Relaxed structures: P4/nmm BiOCl(001) on P63/mmc WS2(0001)

3 cells of BiOCl(001) on 5 of WS2(0001), with [110] along [1-100]; the film is strained by −0.4% and −4.1% in the plane and +3.5% along its normal. The learned potential PET-MAD placed the film on the substrate, for up to three pairs of terminations. DFT then relaxed up to 6 Å on each side of the interface, with the rest of the substrate held and the rest of the film rigid, and the same atoms of each slab alone.

The strained slab of P4/nmm BiOCl(001) alone (18 Bi, 18 Cl and 18 O atoms), relaxed in r2SCAN+rVV10:
54
Lattice="0 5.4861 0 -7.9185 -2.7431 0 0 0 34.56" pbc="T T F"
Cl -7.835 0.359 6.969
Cl -2.554 0.36 6.971
Cl -5.194 3.103 6.969
Bi -7.834 -2.384 8.387
Bi -5.195 0.359 8.387
Bi -2.555 3.103 8.387
O -6.515 -1.013 9.673
O -3.876 -1.012 9.674
O -6.516 1.73 9.673
O -3.876 1.731 9.673
O -1.237 1.731 9.673
O -1.236 4.474 9.672
Bi -7.836 0.363 10.954
Bi -2.557 0.363 10.955
Bi -5.196 3.106 10.955
Cl -7.832 -2.386 12.341
Cl -5.192 0.357 12.341
Cl -2.552 3.1 12.341
Cl -7.834 0.359 14.612
Cl -2.555 0.359 14.612
Cl -5.195 3.102 14.612
Bi -7.837 -2.384 15.992
Bi -5.198 0.359 15.992
Bi -2.558 3.102 15.992
O -6.517 -1.015 17.281
O -3.877 -1.013 17.282
O -6.516 1.73 17.282
O -3.877 1.728 17.281
O -1.237 1.73 17.282
O -1.238 4.471 17.281
Bi -7.831 0.359 18.572
Bi -2.552 0.359 18.572
Bi -5.192 3.102 18.572
Cl -7.832 -2.386 19.951
Cl -5.192 0.357 19.951
Cl -2.552 3.1 19.951
Cl -7.834 0.359 22.222
Cl -2.555 0.359 22.222
Cl -5.195 3.102 22.222
Bi -7.838 -2.378 23.606
Bi -5.199 0.365 23.606
Bi -2.559 3.108 23.606
O -6.518 -1.01 24.888
O -3.878 -1.01 24.888
O -6.518 1.733 24.888
O -3.879 1.733 24.888
O -1.239 1.733 24.888
O -1.239 4.476 24.888
Bi -7.836 0.362 26.174
Bi -2.557 0.362 26.174
Bi -5.197 3.105 26.174
Cl -7.835 -2.381 27.591
Cl -5.196 0.362 27.591
Cl -2.556 3.106 27.591
